Relaxed point defects in Sc2S4HLi (Pm)

Each is one defect in a periodic cell, named by the atoms that it adds and removes. Nearby atoms may have rearranged, and its site needn't be the most stable one. Unless it was free, the lattice is the bulk crystal's, which may come from another functional.

S in place of one Sc atom (H6Li6S25Sc11, charge -1), loosely relaxed in r2SCAN:
48
Lattice="6.446 -3.7489 6.354 -6.5397 -7.4979 0.0663 6.6334 -3.7489 -6.4867" pbc="T T T"
Sc 6.449 -3.738 -6.35
S 2.231 -7.461 -4.973
S 5.395 -5.608 -4.968
H 2.606 -11.34 -3.719
H 2.564 -7.454 -3.666
H 2.494 -3.742 -3.669
Li -1.145 -9.392 -2.563
Li 5.472 -9.363 -2.617
Li 5.398 -5.677 -2.606
Li -0.97 -5.683 -2.475
S -2.595 -7.486 -1.706
S 10.836 -7.461 -1.539
S 4.269 -11.19 -1.432
S 4.279 -7.541 -1.408
S 7.527 -5.666 -1.396
S 4.3 -3.789 -1.448
S 7.542 -9.377 -1.305
S 0.886 -9.223 -1.171
S 1.027 -5.631 -1.157
S 0.953 -1.906 -1.233
Sc 9.802 -9.347 -0.127
Sc 3.18 -1.938 -0.132
Sc 3.178 -13.007 0.011
Sc 3.196 -5.718 0.036
Sc 6.37 -11.241 0.076
Sc 6.382 -7.519 0.066
Sc -3.284 -5.586 0.076
Sc 6.496 -3.85 0.06
Sc 3.194 -9.374 0.186
S -0.165 -7.869 0.151
Sc -0.161 -3.833 0.209
S 5.306 -13.115 1.445
S 2.107 -11.26 1.441
S -1.204 -9.339 1.395
S 8.691 -7.495 1.358
S 5.376 -9.377 1.497
S -4.376 -7.529 1.472
S -1.311 -5.64 1.524
S 5.372 -5.615 1.452
S 2.183 -3.733 1.483
S 2.371 -7.479 1.761
H 3.495 -7.471 2.507
H 2.498 -3.628 2.785
H 2.84 -11.173 3.773
Li 5.387 -5.613 3.811
Li -1.105 -9.275 3.852
S 4.242 -7.505 4.998
S 0.883 -9.354 5.217

S in place of one Sc atom (H6Li6S25Sc11, charge -3), loosely relaxed in r2SCAN:
48
Lattice="6.446 -3.7489 6.354 -6.5397 -7.4979 0.0663 6.6334 -3.7489 -6.4867" pbc="T T T"
Sc 0.234 -11.176 -6.302
S 5.565 -5.581 -4.975
S 2.213 -11.556 -4.581
S 2.213 -7.205 -4.566
H 8.354 -5.022 -3.817
H 1.775 -6.268 -3.739
H 2.502 -3.702 -3.58
Li 5.582 -9.43 -2.598
Li 5.587 -5.653 -2.608
Li -0.82 -9.4 -2.518
S -2.036 -7.638 -1.445
S 4.436 -7.524 -1.397
S 10.863 -7.501 -1.42
S 4.427 -3.762 -1.416
S 4.378 -11.224 -1.341
S 7.646 -9.354 -1.293
S 1.092 -5.615 -1.262
S 1.141 -1.86 -1.284
S 7.637 -5.632 -1.232
S 1.153 -9.393 -1.097
S -4.592 -5.655 -0.149
Sc 3.342 -5.637 -0.053
Sc 9.89 -9.486 -0.019
Sc -3.212 -9.233 0.046
Sc 3.401 -13.109 0.054
Sc 6.708 -11.348 0.073
Sc 3.413 -9.387 0.064
Sc 6.498 -7.528 0.135
Sc 6.484 -3.742 0.131
Sc -0.13 -7.427 0.18
Sc -0.138 -3.786 0.155
S 8.799 -7.454 1.436
S 2.263 -3.773 1.385
S 5.454 -13.131 1.458
S 2.267 -11.243 1.544
S -1.125 -9.374 1.549
S 5.473 -9.396 1.507
S 2.271 -7.495 1.472
S 5.399 -5.625 1.487
S -0.994 -5.606 1.579
H 2.481 -3.872 2.713
H 2.59 -11.347 2.85
H 2.637 -7.325 2.758
Li -1.708 -9.363 3.795
Li 5.299 -9.355 3.917
Li 5.479 -5.546 3.876
S 0.674 -9.326 4.537
S 4.349 -7.358 4.939

S in place of one H atom (H5Li6S25Sc12, charge +1), loosely relaxed in r2SCAN:
48
Lattice="6.446 -3.7489 6.354 -6.5397 -7.4979 0.0663 6.6334 -3.7489 -6.4867" pbc="T T T"
Sc 6.565 -3.762 -6.332
S 2.359 -7.502 -4.905
S 5.492 -5.611 -4.941
H 2.492 -7.58 -3.568
H 2.594 -3.851 -3.57
S 2.441 -11.92 -3.01
Li 5.554 -9.286 -2.638
Li 5.501 -5.647 -2.572
Li -1.018 -9.382 -2.544
S 4.004 -11.261 -1.677
S 10.867 -7.48 -1.452
S -2.192 -7.476 -1.418
S 4.319 -7.518 -1.407
S 4.347 -3.76 -1.446
S 1.034 -1.864 -1.266
S 0.987 -9.373 -1.196
S 7.561 -9.42 -1.242
S 1.048 -5.624 -1.239
S 7.535 -5.694 -1.127
Sc 9.862 -9.358 -0.06
Sc -3.263 -9.353 -0.022
Sc 3.157 -9.316 0.016
Sc 9.783 -5.691 0.049
Sc -3.195 -5.608 0.006
Sc 3.273 -5.603 -0.017
Sc -0.09 -3.735 0.134
Sc 6.613 -11.295 0.196
Sc 6.356 -7.578 0.175
Sc -0.137 -7.478 0.151
Sc 6.369 -3.734 0.169
S 5.366 -13.104 1.441
S 5.267 -9.507 1.402
S 2.193 -3.714 1.432
S 2.163 -11.247 1.504
S -1.221 -9.343 1.522
S 8.696 -7.56 1.48
S -4.23 -7.451 1.502
S 2.142 -7.446 1.492
S 5.312 -5.652 1.487
S -1.179 -5.593 1.513
H 2.486 -3.661 2.749
H 2.496 -11.172 2.809
H 2.439 -7.516 2.806
Li 5.454 -9.357 3.783
Li 5.408 -5.593 3.828
Li -1.118 -9.446 3.864
S 4.244 -7.471 4.976
S 0.959 -9.363 5.2

S in place of one H atom (H5Li6S25Sc12, charge +3), loosely relaxed in r2SCAN:
48
Lattice="6.446 -3.7489 6.354 -6.5397 -7.4979 0.0663 6.6334 -3.7489 -6.4867" pbc="T T T"
Sc 6.499 -3.825 -6.269
S 5.452 -5.663 -4.956
S 2.441 -7.468 -4.807
S 2.177 -11.2 -4.588
H 2.762 -7.493 -3.492
S 2.7 -12.363 -2.941
Li 5.297 -5.546 -2.658
Li 5.605 -9.335 -2.638
Li -1.172 -9.29 -2.496
S 4.041 -11.303 -1.66
S 7.718 -5.32 -1.676
S 4.335 -7.534 -1.457
S 10.883 -7.472 -1.458
S 4.271 -3.663 -1.416
S 0.945 -9.294 -1.297
S -2.256 -7.447 -1.296
S 1.06 -5.625 -1.265
S 7.547 -9.485 -1.206
S 1.043 -1.834 -1.215
Sc 9.877 -9.391 -0.088
Sc 3.069 -9.29 -0.057
Sc 3.29 -5.59 -0.052
Sc -3.314 -9.299 0.096
Sc 9.876 -5.704 0.088
Sc -3.128 -5.548 0.095
Sc -0.056 -3.753 0.116
Sc -0.212 -11.042 0.164
Sc 6.267 -7.778 0.183
Sc -0.122 -7.414 0.162
Sc 6.692 -11.337 0.372
S 8.619 -7.542 1.347
S 5.495 -5.642 1.267
S 2.111 -11.261 1.387
S 5.166 -9.57 1.395
S 5.331 -13.132 1.51
S 2.175 -7.43 1.477
S 2.198 -3.756 1.467
S -1.214 -9.285 1.575
S -1.126 -5.571 1.551
H 2.326 -11.172 2.71
H 8.766 -7.29 2.665
H 2.493 -7.59 2.78
H 2.383 -3.948 2.783
Li 5.481 -5.635 3.702
Li 5.424 -9.392 3.797
Li -0.847 -9.527 3.891
S 4.256 -7.493 4.967
S 1.016 -9.408 5.412

S in place of one H atom (H5Li6S25Sc12, charge -1), relaxed in r2SCAN:
48
Lattice="6.446 -3.7489 6.354 -6.5397 -7.4979 0.0663 6.6334 -3.7489 -6.4867" pbc="T T T"
Sc 6.524 -3.727 -6.383
S 2.09 -10.815 -4.965
S 2.316 -7.415 -4.958
S 5.451 -5.612 -4.972
S 2.463 -12.407 -3.786
H 2.648 -7.497 -3.654
H 2.628 -3.842 -3.591
Li 5.526 -9.405 -2.595
Li 5.594 -5.56 -2.593
Li -1.087 -9.386 -2.468
Li -1.039 -5.666 -2.497
S 10.845 -7.453 -1.514
S 4.373 -7.534 -1.437
S 4.315 -3.725 -1.362
S 4.37 -11.219 -1.324
S 7.572 -9.365 -1.253
S -2.231 -7.518 -1.316
S 1.035 -5.65 -1.276
S 1.04 -9.397 -1.224
S 1.061 -1.879 -1.171
S 7.558 -5.668 -1.135
Sc 9.836 -9.333 -0.086
Sc 3.301 -5.654 -0.083
Sc 3.272 -9.378 0.008
Sc -3.225 -5.579 -0.012
Sc 3.294 -13.101 0.063
Sc -0.119 -7.508 0.134
Sc -0.103 -3.757 0.133
Sc 6.385 -3.75 0.124
Sc 6.432 -11.24 0.163
Sc 6.411 -7.514 0.169
Sc -3.385 -9.237 0.438
S 2.181 -7.509 1.447
S 2.157 -3.971 1.436
S 5.339 -13.117 1.509
S 2.175 -11.235 1.519
S 5.328 -9.371 1.523
S 8.738 -7.485 1.459
S -1.191 -5.616 1.517
S 5.307 -5.635 1.493
S -1.062 -9.358 1.563
H 2.504 -11.206 2.827
H 2.476 -7.476 2.761
H 2.217 -4.049 2.78
Li 5.475 -5.591 3.835
Li -1.239 -9.285 3.884
S 4.259 -7.454 4.944
S 0.926 -9.301 5.186

S in place of one H atom (H5Li6S25Sc12, charge +2, atomic moments summing to 0.7 μB), loosely relaxed in r2SCAN:
48
Lattice="6.446 -3.7489 6.354 -6.5397 -7.4979 0.0663 6.6334 -3.7489 -6.4867" pbc="T T T"
Sc 6.5 -3.777 -6.298
S 5.471 -5.626 -4.938
S 2.304 -11.133 -4.791
S 2.427 -7.481 -4.84
H 2.493 -3.725 -3.595
H 2.695 -7.482 -3.515
S 2.713 -12.207 -3.092
Li 5.592 -9.292 -2.644
Li 5.442 -5.607 -2.589
Li -1.099 -9.354 -2.54
S 3.991 -11.295 -1.723
S 4.297 -7.521 -1.452
S 10.863 -7.468 -1.461
S -2.233 -7.463 -1.366
S 4.293 -3.713 -1.433
S 0.958 -9.377 -1.263
S 1.033 -5.627 -1.266
S 7.56 -9.45 -1.223
S 7.525 -5.619 -1.226
S 1.034 -1.841 -1.218
Sc 9.865 -9.366 -0.067
Sc 3.253 -5.593 -0.05
Sc -3.281 -9.328 0.033
Sc 3.101 -9.29 -0.026
Sc 6.333 -7.596 0.122
Sc -0.132 -7.471 0.13
Sc 9.764 -5.705 0.075
Sc -3.147 -5.573 0.051
Sc -0.08 -3.743 0.129
Sc 6.35 -3.696 0.13
Sc 6.673 -11.282 0.323
S 5.219 -9.488 1.36
S 8.651 -7.567 1.447
S 5.334 -5.652 1.421
S 5.319 -13.089 1.452
S 2.143 -11.234 1.465
S -1.209 -9.325 1.533
S 2.138 -7.436 1.471
S -1.143 -5.6 1.526
S 2.186 -3.721 1.453
H 2.475 -11.142 2.767
H 2.445 -7.567 2.781
H 2.457 -3.891 2.763
Li 5.432 -9.359 3.756
Li 5.438 -5.602 3.79
Li -0.96 -9.483 3.873
S 4.253 -7.476 4.976
S 0.99 -9.371 5.336

Li in place of one S atom (H6Li7S23Sc12, charge +3), loosely relaxed in r2SCAN:
48
Lattice="6.446 -3.7489 6.354 -6.5397 -7.4979 0.0663 6.6334 -3.7489 -6.4867" pbc="T T T"
Sc 0.025 -11.139 -6.249
S 2.322 -7.404 -4.946
S 5.544 -5.524 -4.881
S 2.365 -11.165 -4.82
Li 7.742 -5.516 -3.739
H 2.865 -10.861 -3.603
H 2.554 -7.481 -3.622
H 2.336 -3.793 -3.599
Li -2.197 -9.312 -2.866
Li 5.157 -5.592 -2.561
Li 5.567 -9.301 -2.535
Li -1 -5.584 -2.467
S 10.929 -7.421 -1.464
S 4.339 -11.141 -1.389
S 7.663 -9.31 -1.316
S 4.284 -7.501 -1.348
S -2.144 -7.437 -1.266
S 7.562 -5.504 -1.309
S 4.317 -3.712 -1.314
S 1.033 -5.62 -1.152
S 1.16 -1.807 -1.089
Sc 9.879 -9.298 -0.057
Sc 3.376 -13.054 0.002
Sc -3.272 -5.514 0.023
Sc 6.539 -11.208 0.063
Sc 6.524 -7.475 0.05
Sc 3.227 -5.602 0.067
Sc -3.139 -9.294 0.193
Sc 3.583 -9.329 0.211
Sc 6.31 -3.922 0.247
Sc -0.083 -3.661 0.181
Sc -0.21 -7.207 0.373
S 2.138 -11.139 1.389
S 8.758 -7.41 1.415
S 5.421 -13.024 1.469
S -0.976 -9.33 1.496
S 5.556 -9.324 1.533
S 2.149 -7.533 1.454
S 5.332 -5.693 1.533
S -1.254 -5.442 1.626
S 2.219 -3.681 1.634
H 2.105 -10.832 2.7
H 2.206 -7.701 2.789
H 2.567 -4.056 2.888
Li -1.097 -9.295 3.873
Li 5.549 -5.562 3.887
S 4.301 -7.41 5.02
S 0.984 -9.319 5.155

Li in place of one Sc atom (H6Li7S24Sc11, charge -2), loosely relaxed in r2SCAN:
48
Lattice="6.446 -3.7489 6.354 -6.5397 -7.4979 0.0663 6.6334 -3.7489 -6.4867" pbc="T T T"
Sc 6.589 -3.732 -6.365
S 5.459 -5.615 -4.969
S 2.254 -11.248 -4.902
S 2.251 -7.474 -4.855
H 2.15 -11.831 -3.701
H 2.052 -6.86 -3.686
H 2.516 -3.723 -3.633
Li 5.508 -9.384 -2.602
Li 5.534 -5.634 -2.612
Li -0.981 -9.346 -2.512
S 10.859 -7.499 -1.494
S 4.347 -11.248 -1.411
S -2.166 -7.542 -1.384
S 4.348 -7.503 -1.421
S 4.352 -3.754 -1.437
S 7.564 -9.335 -1.31
S 1.042 -5.644 -1.272
S 7.58 -5.614 -1.272
S 1.041 -1.907 -1.276
S 1.067 -9.391 -1.172
Sc 9.819 -9.456 -0.084
Sc 3.322 -13.128 -0.011
Sc 3.321 -9.387 0.007
Sc -3.277 -9.275 0.017
Sc 3.271 -5.615 -0.041
Sc 6.517 -11.292 0.08
Sc 6.425 -7.51 0.103
Sc -0.166 -3.778 0.145
Sc 6.413 -3.732 0.111
Sc -0.162 -7.468 0.171
Li -3.127 -5.633 0.268
S 8.729 -7.503 1.397
S 2.193 -3.721 1.414
S 5.349 -13.134 1.474
S 2.198 -11.254 1.493
S -1.206 -9.375 1.541
S 5.377 -9.38 1.484
S 2.209 -7.505 1.46
S 5.338 -5.619 1.468
S -1.03 -5.621 1.576
H 2.472 -3.805 2.729
H 2.515 -11.278 2.805
H 2.545 -7.435 2.766
Li -1.073 -9.372 3.918
Li 5.304 -9.37 3.878
Li 5.398 -5.652 3.85
S 4.24 -7.464 4.984
S 0.933 -9.375 5.224

Li in place of one Sc atom (H6Li7S24Sc11, charge -1, atomic moments summing to 0.7 μB), loosely relaxed in r2SCAN:
48
Lattice="6.446 -3.7489 6.354 -6.5397 -7.4979 0.0663 6.6334 -3.7489 -6.4867" pbc="T T T"
Sc 6.578 -3.728 -6.356
S 5.466 -5.626 -4.962
S 2.247 -11.269 -4.909
S 2.247 -7.469 -4.857
H 2.144 -11.82 -3.692
H 2.047 -6.859 -3.686
H 2.511 -3.717 -3.632
Li 5.5 -9.386 -2.601
Li 5.528 -5.638 -2.605
Li -0.983 -9.352 -2.512
S 10.859 -7.502 -1.485
S 4.346 -11.249 -1.405
S -2.158 -7.544 -1.378
S 4.351 -7.504 -1.413
S 4.358 -3.755 -1.431
S 7.563 -9.345 -1.317
S 1.053 -5.637 -1.276
S 7.581 -5.618 -1.284
S 1.039 -1.892 -1.288
S 1.071 -9.392 -1.185
Sc 9.816 -9.455 -0.082
Sc 3.314 -13.13 -0.011
Sc 3.322 -9.384 0.008
Sc -3.261 -9.281 0.016
Sc 3.285 -5.613 -0.036
Sc 6.505 -11.283 0.089
Sc 6.427 -7.504 0.106
Sc -0.15 -3.782 0.145
Sc 6.418 -3.738 0.112
Sc -0.148 -7.473 0.166
Li -3.134 -5.638 0.255
S 8.729 -7.503 1.396
S 2.197 -3.724 1.413
S 5.349 -13.14 1.477
S 2.198 -11.25 1.489
S -1.192 -9.367 1.539
S 5.38 -9.38 1.489
S 2.21 -7.498 1.46
S 5.348 -5.617 1.47
S -1.037 -5.619 1.573
H 2.457 -3.793 2.733
H 2.509 -11.281 2.803
H 2.532 -7.449 2.772
Li 5.392 -5.643 3.844
Li -1.086 -9.372 3.912
Li 5.309 -9.369 3.878
S 4.25 -7.462 4.995
S 0.927 -9.374 5.208

Sc in place of one S atom (H6Li6S23Sc13, charge +1), loosely relaxed in r2SCAN:
48
Lattice="6.446 -3.7489 6.354 -6.5397 -7.4979 0.0663 6.6334 -3.7489 -6.4867" pbc="T T T"
Sc 0.012 -11.161 -6.239
S 5.532 -5.541 -4.908
S 2.289 -7.49 -4.834
S 2.182 -11.271 -4.558
H 1.713 -12.042 -3.542
Sc 3.209 -9.237 -3.151
Li -1.88 -9.276 -2.76
Li 6.13 -9.721 -2.732
Li 5.433 -5.506 -2.584
S 4.422 -11.125 -1.582
S 4.351 -7.482 -1.556
H 1.96 -9.339 -1.516
S 10.891 -7.458 -1.451
S 7.569 -5.488 -1.376
S 4.3 -3.681 -1.374
S 7.742 -9.298 -1.265
S -2.269 -7.408 -1.245
S 0.966 -5.618 -1.179
S 1.068 -1.81 -1.198
Sc 3.309 -13.001 -0.095
Sc -3.327 -5.372 -0.053
Sc 3.38 -9.311 -0.042
Sc 6.472 -7.488 0.01
Sc 3.219 -5.624 -0.017
Sc 6.592 -11.175 0.128
Sc 9.877 -9.333 0.068
Sc 6.336 -3.882 0.144
Sc -3.279 -9.31 0.179
Sc -0.071 -3.622 0.165
Sc -0.28 -7.243 0.302
S 2.138 -11.134 1.336
S 5.355 -12.996 1.41
S 5.426 -9.3 1.425
S 2.102 -7.534 1.385
S 8.731 -7.373 1.368
S 5.326 -5.672 1.443
S -1.054 -9.335 1.457
S 2.193 -3.737 1.523
S -1.354 -5.492 1.668
H 2.166 -10.979 2.673
H 2.246 -7.721 2.709
H 8.761 -7.292 2.71
H 2.305 -3.768 2.863
Li -1.136 -9.406 3.848
Li 5.412 -9.329 3.797
Li 5.439 -5.519 3.828
S 4.294 -7.38 4.996
S 0.933 -9.336 5.138

Sc in place of one S atom (H6Li6S23Sc13, charge +3), loosely relaxed in r2SCAN:
48
Lattice="6.446 -3.7489 6.354 -6.5397 -7.4979 0.0663 6.6334 -3.7489 -6.4867" pbc="T T T"
S 2.309 -7.491 -4.898
S 5.742 -5.511 -4.777
Sc 7.918 -5.194 -3.735
H 2.579 -7.478 -3.575
H 2.484 -3.606 -3.617
Li 5.492 -9.38 -2.564
Li -1.04 -9.308 -2.54
Li -0.969 -5.604 -2.529
Li 5.156 -5.636 -2.475
S 10.91 -7.515 -1.475
S 4.32 -11.263 -1.405
S 4.282 -7.51 -1.363
S 7.527 -5.605 -1.363
S 4.272 -3.714 -1.386
S 7.601 -9.34 -1.259
S -2.229 -7.436 -1.343
S 0.996 -9.379 -1.205
S 1.042 -1.961 -1.204
S 1.057 -5.621 -1.149
Sc 6.551 -14.939 -0.087
Sc -3.248 -9.302 -0.055
Sc 9.754 -9.337 -0.058
Sc 3.226 -9.389 0.036
Sc 3.282 -5.646 0.043
Sc -3.205 -5.526 0.034
Sc 3.399 -13.115 0.061
Sc 6.447 -11.236 0.131
Sc -0.183 -11.141 0.225
Sc 6.363 -7.562 0.174
Sc -0.124 -7.486 0.204
Sc -0.091 -3.832 0.178
H -4.568 -7.833 1.241
S 8.719 -7.471 1.41
S 5.472 -13.191 1.45
S 2.145 -11.288 1.468
S 5.321 -9.404 1.485
S 2.156 -7.475 1.533
S 5.366 -5.602 1.457
S -1.305 -9.303 1.554
S -1.234 -5.609 1.572
S 2.218 -3.571 1.715
H 2.356 -11.325 2.798
H 2.387 -7.576 2.856
H 2.831 -3.97 2.867
Li 5.459 -5.66 3.797
Li -1.045 -9.29 3.885
S 4.278 -7.444 5.071
S 1.027 -9.322 5.189

Sc in place of one S atom (H6Li6S23Sc13, charge +5), loosely relaxed in r2SCAN:
48
Lattice="6.446 -3.7489 6.354 -6.5397 -7.4979 0.0663 6.6334 -3.7489 -6.4867" pbc="T T T"
S 2.166 -11.418 -4.894
S 5.692 -5.561 -4.911
S 2.455 -7.55 -4.8
H 7.493 -4.703 -4.719
H 2.654 -7.52 -3.466
H 2.5 -3.506 -3.512
Li 6.452 -8.831 -2.964
Li -1.171 -9.3 -2.598
Li 5.266 -5.694 -2.622
Sc 2.39 -10.865 -2.512
Li -0.91 -5.61 -2.453
S 10.836 -7.486 -1.485
S 7.959 -5.278 -1.519
S 4.391 -3.77 -1.475
S -2.205 -7.468 -1.355
S 4.34 -7.667 -1.262
S 1.037 -1.88 -1.319
S 1.148 -9.255 -1.237
S 7.676 -9.346 -1.054
S 1.107 -5.66 -1.122
Sc 6.447 -14.941 -0.11
Sc 3.269 -1.918 -0.134
Sc 9.991 -9.408 0.023
Sc -3.246 -5.601 -0.037
Sc 3.348 -5.553 0.041
Sc -0.037 -3.748 0.133
Sc 6.42 -3.696 0.085
Sc 9.779 -5.906 0.21
Sc 6.719 -11.267 0.345
Sc 6.337 -7.702 0.33
Sc -0.212 -7.372 0.259
Sc 3.125 -9.022 0.507
S 5.389 -13.116 1.402
S 2.236 -11.278 1.429
S 5.502 -5.597 1.405
S -1.195 -9.357 1.451
S 2.237 -3.712 1.485
S 5.281 -9.54 1.559
S 8.675 -7.679 1.587
S -1.323 -5.607 1.592
S 2.047 -7.187 1.753
H 2.54 -11.247 2.746
H 2.634 -3.566 2.766
H 2.37 -7.496 3.029
Li -0.608 -10.048 3.552
Li 5.381 -5.729 3.771
S 4.272 -7.493 5.028
S 0.935 -9.223 5.18

Sc in place of one S atom (H6Li6S23Sc13, charge +2, atomic moments summing to 0.7 μB), loosely relaxed in r2SCAN:
48
Lattice="6.446 -3.7489 6.354 -6.5397 -7.4979 0.0663 6.6334 -3.7489 -6.4867" pbc="T T T"
Sc -0.001 -11.165 -6.247
S 5.526 -5.537 -4.909
S 2.296 -7.489 -4.836
S 2.18 -11.248 -4.581
H 1.733 -12.016 -3.559
Sc 3.18 -9.216 -3.136
Li 6.15 -9.775 -2.755
Li -1.927 -9.277 -2.787
Li 5.439 -5.505 -2.588
S 4.414 -11.126 -1.573
H 1.964 -9.325 -1.495
S 4.348 -7.468 -1.533
S 10.883 -7.463 -1.457
S 7.57 -5.483 -1.367
S 4.284 -3.679 -1.364
S 7.739 -9.3 -1.269
S -2.274 -7.406 -1.24
S 0.951 -5.619 -1.158
S 1.076 -1.816 -1.186
Sc 3.319 -13.034 -0.095
Sc -3.342 -5.365 -0.069
Sc 3.397 -9.315 -0.022
Sc 6.493 -7.489 0.004
Sc 3.21 -5.615 -0.024
Sc 6.587 -11.172 0.131
Sc 9.872 -9.344 0.066
Sc -3.277 -9.303 0.189
Sc 6.323 -3.887 0.159
Sc -0.082 -3.608 0.174
Sc -0.283 -7.254 0.31
S 2.134 -11.152 1.33
S 5.353 -12.997 1.402
S 5.43 -9.293 1.426
S 2.103 -7.517 1.386
S 8.732 -7.379 1.373
S 5.31 -5.685 1.432
S -1.061 -9.336 1.46
S 2.181 -3.736 1.527
S -1.366 -5.496 1.666
H 2.205 -10.93 2.657
H 2.309 -7.706 2.708
H 8.753 -7.304 2.716
H 2.364 -3.805 2.862
Li -1.139 -9.414 3.844
Li 5.416 -9.325 3.795
Li 5.447 -5.525 3.82
S 4.288 -7.386 4.99
S 0.928 -9.334 5.138

Sc in place of one S atom (H6Li6S23Sc13, charge +4, atomic moments summing to 0.5 μB), loosely relaxed in r2SCAN:
48
Lattice="6.446 -3.7489 6.354 -6.5397 -7.4979 0.0663 6.6334 -3.7489 -6.4867" pbc="T T T"
S 5.694 -5.544 -4.927
S 2.264 -11.39 -4.848
S 2.484 -7.507 -4.848
H 7.616 -4.659 -4.757
H 2.693 -7.555 -3.514
H 2.514 -3.618 -3.476
Li 6.196 -8.755 -2.855
Li -1.108 -9.322 -2.554
Li 5.305 -5.65 -2.608
Li -0.951 -5.589 -2.511
Sc 2.221 -11.263 -2.336
S 10.853 -7.382 -1.453
S -2.19 -7.463 -1.371
S 4.385 -3.757 -1.439
S 1.131 -9.407 -1.253
S 4.383 -7.593 -1.346
S 7.658 -5.595 -1.288
S 1.053 -1.849 -1.306
S 1.095 -5.658 -1.211
S 7.696 -9.34 -1.125
Sc 6.476 -14.906 -0.077
Sc 3.282 -1.896 -0.117
Sc 9.979 -9.34 0.007
Sc -3.2 -5.57 -0.041
Sc 3.312 -5.599 -0.005
Sc -0.032 -3.74 0.107
Sc 6.412 -7.573 0.233
Sc -0.159 -7.387 0.203
Sc 6.369 -3.737 0.212
Sc 6.729 -11.217 0.302
Sc 3.256 -9.208 0.284
Sc 9.835 -5.745 0.258
S 5.465 -13.08 1.449
S 2.192 -11.227 1.541
S 5.365 -9.46 1.499
S -1.2 -9.317 1.474
S -1.238 -5.6 1.532
S 5.39 -5.627 1.479
S 2.235 -3.738 1.454
S 8.719 -7.596 1.568
S 2.119 -7.37 1.57
H 2.593 -3.69 2.761
H 2.436 -11.224 2.869
H 2.368 -7.543 2.89
Li -0.756 -9.785 3.67
Li 5.397 -5.634 3.818
S 4.278 -7.445 5.011
S 0.978 -9.227 5.184

Sc in place of one Li atom (H6Li5S24Sc13, charge +2), relaxed in r2SCAN:
48
Lattice="6.446 -3.7489 6.354 -6.5397 -7.4979 0.0663 6.6334 -3.7489 -6.4867" pbc="T T T"
Sc 6.521 -3.752 -6.337
S 2.26 -11.233 -4.959
S 2.279 -7.492 -4.959
S 5.464 -5.638 -4.96
H 2.472 -11.252 -3.629
H 2.436 -7.388 -3.622
H 2.524 -3.802 -3.612
Sc 5.494 -9.372 -2.583
Li 5.563 -5.545 -2.606
Li -1.014 -9.379 -2.534
S 10.844 -7.504 -1.493
S 4.331 -11.226 -1.443
S -2.207 -7.488 -1.371
S 4.335 -7.517 -1.447
S 4.323 -3.743 -1.431
S 7.542 -9.367 -1.317
S 7.567 -5.639 -1.255
S 1.045 -1.85 -1.256
S 1.061 -9.398 -1.217
S 1.04 -5.633 -1.229
Sc 9.896 -9.386 -0.06
Sc -3.258 -9.349 0.046
Sc 9.774 -5.678 -0.047
Sc -3.315 -5.634 0
Sc 3.235 -5.549 0.003
Sc 3.215 -9.374 0.122
Sc -0.098 -7.554 0.11
Sc -0.072 -3.695 0.087
Sc 6.403 -3.741 0.108
Sc 6.421 -11.299 0.21
Sc 6.417 -7.44 0.211
S 8.719 -7.545 1.418
S 5.309 -13.142 1.464
S 2.168 -11.285 1.504
S -1.194 -9.352 1.526
S 5.342 -9.372 1.491
S 2.17 -7.449 1.487
S -1.181 -5.613 1.485
S 5.296 -5.606 1.469
S 2.167 -3.707 1.474
H 2.516 -11.271 2.808
H 2.518 -7.517 2.793
H 2.471 -3.735 2.79
Li 5.428 -9.373 3.833
Li 5.424 -5.615 3.814
Li -1.109 -9.453 3.868
S 4.23 -7.497 4.988
S 0.917 -9.345 5.2

H in place of one Sc atom (H7Li6S24Sc11, charge -2), loosely relaxed in r2SCAN:
48
Lattice="6.446 -3.7489 6.354 -6.5397 -7.4979 0.0663 6.6334 -3.7489 -6.4867" pbc="T T T"
Sc 0.095 -11.172 -6.334
S 5.512 -5.609 -4.986
S 2.267 -11.249 -4.867
S 2.267 -7.467 -4.792
H 1.925 -12.069 -3.854
H 1.871 -6.644 -3.8
H 2.506 -3.689 -3.609
Li 5.523 -5.653 -2.615
Li -0.963 -9.404 -2.531
Li 5.514 -9.392 -2.478
S 10.843 -7.493 -1.481
S 4.337 -11.236 -1.383
S -2.115 -7.587 -1.411
S 4.35 -7.512 -1.387
S 4.348 -3.771 -1.426
S 7.583 -9.326 -1.292
S 1.041 -5.642 -1.253
S 7.577 -5.626 -1.267
S 1.068 -1.874 -1.334
S 1.093 -9.432 -1.185
Sc 9.84 -9.484 -0.057
Sc 3.331 -13.134 0
Sc -3.268 -9.238 0.018
Sc 3.281 -5.616 -0.026
Sc -0.126 -3.664 0.032
Sc 6.566 -11.314 0.077
Sc 3.344 -9.397 0.053
Sc -0.126 -7.576 0.062
Sc 6.44 -7.514 0.129
Sc 6.415 -3.761 0.111
S 8.747 -7.506 1.415
H -2.262 -5.625 1.389
S 2.18 -3.722 1.41
S 5.371 -13.138 1.469
S 2.192 -11.261 1.51
S -1.19 -9.371 1.523
S 5.394 -9.383 1.509
S 2.18 -7.489 1.473
S 5.34 -5.619 1.481
S -0.934 -5.619 1.663
H 2.427 -3.739 2.736
H 2.477 -11.302 2.829
H 2.467 -7.482 2.793
Li 5.373 -5.596 3.85
Li -1.148 -9.358 3.912
Li 5.259 -9.365 3.904
S 4.281 -7.428 4.981
S 0.878 -9.352 5.144
